Relaxed structures from a DFT study of F on O's site next to a vacancy of Ti in TiO2 (I41/amd)

They can include metastable forms and reference structures, such as a clean host or a free molecule. Learned potentials proposed many of the starting structures, and made any amorphous part.

A periodic cell (FO107Ti53, charge -3), relaxed in HSE06:
161
Lattice="-3.7593 7.5187 9.5863 -7.5187 3.7593 -9.5863 -13.1577 -1.8797 4.7931" pbc="T T T"
Ti -9.402 3.71 -7.216
O -7.513 3.745 -6.781
O -11.285 3.771 -6.785
O -13.16 3.735 -5.218
O -9.394 3.736 -5.224
Ti -11.272 3.712 -4.808
Ti -15.038 3.763 -4.791
Ti -7.519 3.762 -4.808
O -18.767 1.886 -4.376
O -15.015 1.886 -4.367
O -11.265 1.854 -4.39
O -7.51 1.876 -4.378
O -3.75 1.887 -4.376
O -11.279 5.584 -4.437
O -7.528 5.631 -4.377
O -11.273 7.433 -2.894
O -11.273 3.737 -2.847
O -18.813 3.763 -2.822
O -15.051 3.766 -2.819
O -7.514 3.754 -2.825
Ti -18.789 1.835 -2.42
Ti -15.035 1.876 -2.402
Ti -11.274 1.886 -2.405
Ti -7.518 1.872 -2.407
Ti -3.757 1.874 -2.399
Ti -15.045 5.644 -2.395
Ti -7.517 5.636 -2.4
Ti -11.278 5.677 -2.414
O -16.914 1.908 -1.973
O -13.158 1.898 -1.992
O -9.395 1.882 -1.981
O -5.645 1.884 -1.976
O -16.931 5.636 -1.974
O -13.166 5.632 -1.983
O -9.389 5.623 -1.979
O -18.795 1.882 -0.419
O -15.038 1.908 -0.422
O -11.274 1.914 -0.431
O -7.524 1.884 -0.422
O -3.767 1.883 -0.418
O -18.807 5.627 -0.415
O -15.048 5.646 -0.422
O -7.512 5.636 -0.418
O -11.275 5.659 -0.427
Ti -13.061 9.402 -0.123
O -11.277 9.398 -0.066
Ti -9.498 9.396 -0.117
Ti -16.924 1.885 -0.003
Ti -13.162 1.94 -0.005
Ti -9.4 1.891 0.004
Ti -5.645 1.883 0.005
Ti -1.875 1.865 0.004
Ti -16.929 5.648 0.001
Ti -5.641 5.642 0.011
Ti -20.692 5.656 0.01
Ti -13.157 5.68 -0.004
Ti -9.403 5.661 0.002
O -9.42 0.011 0.421
O -5.668 0.006 0.423
O -1.91 0.004 0.408
O -13.155 0.062 0.358
O -16.921 3.762 0.423
O -13.158 3.791 0.406
O -9.392 3.765 0.421
O -5.643 3.759 0.422
O -16.952 7.509 0.426
O -13.189 7.522 0.412
O -9.362 7.514 0.42
O -16.923 1.884 1.976
O -13.154 1.913 1.95
O -9.388 1.89 1.974
O -5.661 1.878 1.976
O -1.857 1.874 1.966
O -20.659 5.625 1.978
O -16.914 5.632 1.98
O -13.142 5.647 1.968
O -9.399 5.639 1.974
O -5.622 5.633 1.988
O -16.917 9.398 1.991
O -13.204 9.398 2.027
O -9.335 9.399 2.033
Ti -13.158 -0.034 2.378
Ti -9.402 0 2.392
Ti -5.643 -0.008 2.392
Ti -16.911 3.761 2.401
Ti -13.148 3.769 2.396
Ti -9.378 3.777 2.399
Ti -5.598 3.756 2.413
Ti -20.742 7.519 2.441
Ti -16.938 7.52 2.414
Ti -13.163 7.554 2.387
Ti -9.371 7.558 2.389
O -15.045 0.02 2.812
O -11.272 0.025 2.815
O -7.522 0.01 2.818
O -3.76 3.702 2.763
O -18.792 3.754 2.823
O -15.035 3.765 2.819
O -11.272 3.766 2.82
O -7.515 3.772 2.829
O -18.765 7.512 2.833
O -15.03 7.493 2.818
O -11.265 7.532 2.811
O -7.505 7.492 2.834
O -22.476 7.514 2.867
O -13.158 -0.011 4.367
O -9.396 0.003 4.376
O -5.628 3.748 4.385
O -16.912 3.75 4.377
O -13.154 3.756 4.372
O -9.396 3.757 4.381
O -20.616 7.519 4.415
O -16.89 7.508 4.384
O -13.144 7.508 4.369
O -9.391 7.517 4.38
Ti -11.282 -0.011 4.795
Ti -15.034 3.747 4.806
Ti -11.272 3.759 4.799
Ti -7.509 3.776 4.802
F -3.761 5.639 4.843
Ti -18.823 7.513 4.793
Ti -15.039 7.488 4.786
Ti -11.275 7.509 4.776
Ti -7.511 7.503 4.795
Ti -3.758 3.68 4.906
O -15.03 1.877 5.21
O -11.279 1.881 5.212
O -7.507 1.88 5.21
O -18.775 5.629 5.226
O -15.022 5.625 5.217
O -11.273 5.637 5.211
O -7.504 5.639 5.211
O -15.058 3.751 6.775
O -11.297 3.756 6.769
O -7.546 3.751 6.772
O -18.814 7.525 6.789
O -15.027 7.516 6.771
O -11.294 7.519 6.768
O -7.541 7.53 6.775
Ti -15.074 1.859 7.197
Ti -11.301 1.864 7.191
Ti -18.748 5.641 7.209
Ti -15.063 5.639 7.21
Ti -11.278 5.637 7.208
Ti -7.463 5.641 7.236
O -13.166 1.886 7.62
O -13.179 5.63 7.621
O -9.444 5.636 7.622
O -16.919 5.685 7.562
O -5.725 5.639 7.655
O -15.05 1.861 9.176
O -15.057 5.65 9.18
O -11.315 5.644 9.176
O -7.586 5.638 9.206
O -18.784 5.653 9.185
Ti -13.165 5.628 9.593
Ti -9.384 5.634 9.579
Ti -16.916 5.724 9.699
O -13.18 3.756 10.004
O -16.915 5.731 11.489
O -13.144 5.651 11.57

A periodic cell (FO107Ti53, charge -3), relaxed in DD-r2SCAN (16.6% exact exchange):
161
Lattice="-3.7584 7.5168 9.5413 -7.5168 3.7584 -9.5413 -13.1544 -1.8792 4.7706" pbc="T T T"
Ti -9.401 3.707 -7.182
O -7.512 3.738 -6.755
O -11.282 3.772 -6.757
O -13.156 3.733 -5.183
O -9.392 3.735 -5.191
Ti -11.269 3.714 -4.78
Ti -15.033 3.76 -4.767
Ti -7.518 3.759 -4.785
O -18.761 1.884 -4.362
O -15.013 1.883 -4.351
O -11.263 1.853 -4.373
O -7.509 1.874 -4.362
O -3.75 1.884 -4.36
O -11.277 5.586 -4.415
O -7.526 5.628 -4.361
O -11.271 7.437 -2.865
O -11.271 3.737 -2.823
O -18.809 3.759 -2.799
O -15.045 3.762 -2.797
O -7.512 3.751 -2.803
Ti -18.785 1.832 -2.409
Ti -15.031 1.872 -2.388
Ti -11.273 1.883 -2.391
Ti -7.517 1.87 -2.394
Ti -3.756 1.872 -2.385
Ti -15.041 5.64 -2.381
Ti -7.515 5.633 -2.386
Ti -11.275 5.676 -2.398
O -16.909 1.908 -1.969
O -13.154 1.894 -1.986
O -9.393 1.881 -1.975
O -5.644 1.882 -1.971
O -16.926 5.632 -1.97
O -13.162 5.628 -1.977
O -9.387 5.619 -1.973
O -18.791 1.879 -0.41
O -15.034 1.902 -0.41
O -11.272 1.909 -0.419
O -7.522 1.881 -0.412
O -3.766 1.882 -0.407
O -18.801 5.623 -0.405
O -15.044 5.641 -0.411
O -7.51 5.631 -0.408
O -11.273 5.653 -0.414
Ti -13.056 9.397 -0.126
O -11.275 9.394 -0.053
Ti -9.496 9.392 -0.121
Ti -16.921 1.882 -0.002
Ti -13.158 1.932 0.001
Ti -9.398 1.888 0.006
Ti -5.644 1.881 0.008
Ti -1.875 1.864 0.006
Ti -16.924 5.644 0.003
Ti -5.64 5.638 0.014
Ti -20.686 5.653 0.012
Ti -13.154 5.675 0
Ti -9.401 5.657 0.004
O -9.417 0.008 0.415
O -5.663 0.004 0.416
O -1.911 0.003 0.401
O -13.152 0.054 0.356
O -16.916 3.759 0.417
O -13.156 3.786 0.401
O -9.39 3.762 0.415
O -5.641 3.757 0.417
O -16.945 7.506 0.419
O -13.186 7.518 0.404
O -9.359 7.51 0.412
O -16.919 1.882 1.975
O -13.152 1.907 1.952
O -9.385 1.887 1.974
O -5.661 1.876 1.976
O -1.855 1.871 1.967
O -20.654 5.622 1.978
O -16.911 5.629 1.979
O -13.139 5.643 1.968
O -9.398 5.637 1.974
O -5.617 5.63 1.988
O -16.911 9.394 1.99
O -13.207 9.394 2.022
O -9.329 9.395 2.027
Ti -13.155 -0.039 2.372
Ti -9.399 -0.002 2.383
Ti -5.64 -0.009 2.383
Ti -16.907 3.758 2.392
Ti -13.145 3.765 2.386
Ti -9.376 3.774 2.39
Ti -5.597 3.754 2.406
Ti -20.738 7.516 2.429
Ti -16.934 7.517 2.405
Ti -13.16 7.552 2.375
Ti -9.369 7.556 2.378
O -15.042 0.018 2.795
O -11.269 0.023 2.798
O -7.519 0.007 2.8
O -3.759 3.697 2.751
O -18.787 3.751 2.805
O -15.031 3.763 2.801
O -11.269 3.762 2.802
O -7.513 3.769 2.811
O -22.478 7.511 2.841
O -18.763 7.509 2.815
O -15.028 7.487 2.8
O -11.264 7.531 2.791
O -7.502 7.487 2.815
O -13.155 -0.013 4.357
O -9.393 0.002 4.364
O -16.908 3.748 4.366
O -13.151 3.753 4.362
O -9.394 3.753 4.369
O -5.627 3.75 4.376
O -20.618 7.515 4.399
O -16.889 7.505 4.373
O -13.143 7.505 4.357
O -9.39 7.514 4.366
Ti -11.279 -0.014 4.775
Ti -15.03 3.745 4.786
Ti -11.27 3.756 4.779
Ti -7.507 3.773 4.782
F -3.76 5.635 4.812
Ti -18.82 7.509 4.771
Ti -15.035 7.485 4.767
Ti -11.273 7.505 4.754
Ti -7.511 7.5 4.774
Ti -3.757 3.685 4.891
O -15.027 1.876 5.183
O -11.276 1.878 5.184
O -7.504 1.877 5.181
O -18.772 5.626 5.197
O -15.019 5.622 5.189
O -11.27 5.634 5.181
O -7.507 5.636 5.182
O -7.544 3.748 6.749
O -11.293 3.754 6.747
O -15.022 7.513 6.749
O -11.291 7.515 6.744
O -15.056 3.749 6.754
O -18.812 7.521 6.766
O -7.54 7.527 6.752
Ti -15.071 1.857 7.168
Ti -11.298 1.861 7.159
Ti -18.744 5.638 7.179
Ti -15.06 5.635 7.18
Ti -11.274 5.634 7.176
Ti -7.459 5.638 7.202
O -16.914 5.684 7.527
O -13.164 1.883 7.58
O -13.174 5.627 7.581
O -9.438 5.634 7.581
O -5.716 5.636 7.607
O -15.046 1.864 9.144
O -15.052 5.641 9.148
O -11.308 5.642 9.142
O -18.779 5.645 9.152
O -7.577 5.635 9.168
Ti -13.16 5.625 9.549
Ti -9.379 5.631 9.534
Ti -16.912 5.712 9.66
O -13.171 3.753 9.953
O -13.14 5.647 11.524
O -16.911 5.719 11.45

A periodic cell (FO107Ti53, charge -3), relaxed in r2SCAN:
161
Lattice="-3.7774 7.5549 9.5809 -7.5549 3.7774 -9.5809 -13.221 -1.8887 4.7904" pbc="T T T"
Ti -9.448 3.725 -7.211
O -11.339 3.794 -6.788
O -7.55 3.757 -6.786
O -13.222 3.753 -5.201
O -9.44 3.755 -5.208
Ti -11.326 3.732 -4.799
Ti -15.109 3.779 -4.786
Ti -7.556 3.778 -4.805
O -18.855 1.891 -4.383
O -15.089 1.892 -4.373
O -11.32 1.863 -4.395
O -7.547 1.883 -4.383
O -3.768 1.892 -4.381
O -11.334 5.617 -4.436
O -7.564 5.658 -4.382
O -11.328 7.481 -2.871
O -18.905 3.778 -2.808
O -15.121 3.782 -2.805
O -11.329 3.757 -2.831
O -7.55 3.771 -2.811
Ti -18.879 1.84 -2.419
Ti -15.106 1.881 -2.398
Ti -11.33 1.893 -2.401
Ti -7.555 1.879 -2.404
Ti -3.775 1.881 -2.395
Ti -15.117 5.668 -2.391
Ti -11.332 5.705 -2.407
Ti -7.553 5.66 -2.396
O -16.995 1.92 -1.98
O -13.221 1.903 -1.998
O -9.441 1.892 -1.987
O -5.672 1.892 -1.983
O -9.436 5.649 -1.985
O -17.011 5.661 -1.982
O -13.228 5.658 -1.989
O -18.886 1.889 -0.407
O -15.11 1.909 -0.408
O -11.329 1.917 -0.417
O -7.56 1.889 -0.41
O -3.784 1.891 -0.406
O -18.896 5.651 -0.403
O -15.12 5.669 -0.41
O -11.33 5.682 -0.412
O -7.548 5.659 -0.406
Ti -13.124 9.445 -0.129
O -11.332 9.441 -0.051
Ti -9.543 9.439 -0.124
Ti -17.007 1.892 -0.002
Ti -13.225 1.943 0.002
Ti -9.446 1.898 0.006
Ti -5.673 1.892 0.008
Ti -1.885 1.874 0.007
Ti -20.791 5.682 0.012
Ti -17.01 5.673 0.003
Ti -13.221 5.705 0
Ti -9.448 5.686 0.005
Ti -5.669 5.667 0.013
O -9.464 0.007 0.413
O -5.69 0.004 0.415
O -1.921 0.001 0.4
O -13.218 0.052 0.355
O -17 3.778 0.415
O -13.222 3.804 0.399
O -9.437 3.781 0.413
O -5.67 3.776 0.415
O -17.03 7.545 0.417
O -9.406 7.55 0.41
O -13.253 7.557 0.403
O -17.005 1.891 1.987
O -13.219 1.916 1.963
O -9.433 1.896 1.986
O -5.692 1.886 1.988
O -1.863 1.881 1.978
O -20.759 5.652 1.99
O -16.998 5.658 1.99
O -13.206 5.671 1.979
O -9.447 5.666 1.985
O -5.647 5.659 1.999
O -16.996 9.441 2.001
O -13.274 9.441 2.036
O -9.376 9.442 2.042
Ti -13.221 -0.041 2.383
Ti -9.446 -0.002 2.393
Ti -5.668 -0.01 2.393
Ti -16.992 3.777 2.402
Ti -13.211 3.783 2.397
Ti -9.423 3.793 2.399
Ti -5.624 3.773 2.416
Ti -20.841 7.553 2.439
Ti -17.02 7.555 2.415
Ti -13.227 7.59 2.386
Ti -9.416 7.594 2.388
O -15.117 0.018 2.803
O -11.327 0.023 2.806
O -7.558 0.006 2.809
O -3.778 3.716 2.756
O -18.883 3.771 2.813
O -15.107 3.782 2.809
O -11.326 3.781 2.81
O -7.551 3.789 2.82
O -22.597 7.549 2.848
O -18.86 7.547 2.823
O -15.105 7.523 2.809
O -7.541 7.523 2.824
O -11.321 7.569 2.799
O -13.221 -0.014 4.379
O -9.441 0.002 4.386
O -16.994 3.766 4.387
O -13.218 3.772 4.382
O -9.441 3.772 4.39
O -5.655 3.769 4.396
O -16.975 7.543 4.395
O -13.21 7.543 4.378
O -20.724 7.553 4.419
O -9.437 7.552 4.388
Ti -11.336 -0.013 4.795
Ti -15.106 3.764 4.806
Ti -11.327 3.776 4.798
Ti -7.545 3.792 4.802
F -3.778 5.664 4.83
Ti -18.915 7.547 4.791
Ti -15.112 7.522 4.787
Ti -11.331 7.544 4.773
Ti -7.549 7.538 4.793
Ti -3.776 3.705 4.913
O -15.103 1.885 5.2
O -11.333 1.888 5.202
O -7.542 1.887 5.199
O -18.867 5.655 5.214
O -15.095 5.65 5.207
O -11.327 5.662 5.199
O -7.544 5.664 5.2
O -15.131 3.768 6.785
O -11.35 3.773 6.778
O -7.582 3.769 6.781
O -18.909 7.559 6.797
O -15.097 7.552 6.78
O -11.349 7.553 6.775
O -7.578 7.563 6.784
Ti -15.147 1.866 7.198
Ti -11.355 1.87 7.189
Ti -18.838 5.666 7.209
Ti -15.136 5.664 7.21
Ti -11.331 5.662 7.205
Ti -7.497 5.666 7.231
O -13.23 1.894 7.609
O -16.999 5.713 7.553
O -13.24 5.656 7.609
O -9.484 5.662 7.609
O -5.739 5.664 7.634
O -15.123 1.874 9.185
O -18.873 5.672 9.193
O -15.128 5.668 9.189
O -11.364 5.671 9.183
O -7.613 5.663 9.207
Ti -13.226 5.654 9.589
Ti -9.427 5.66 9.573
Ti -16.997 5.741 9.702
O -13.236 3.772 9.991
O -16.997 5.742 11.504
O -13.208 5.674 11.576
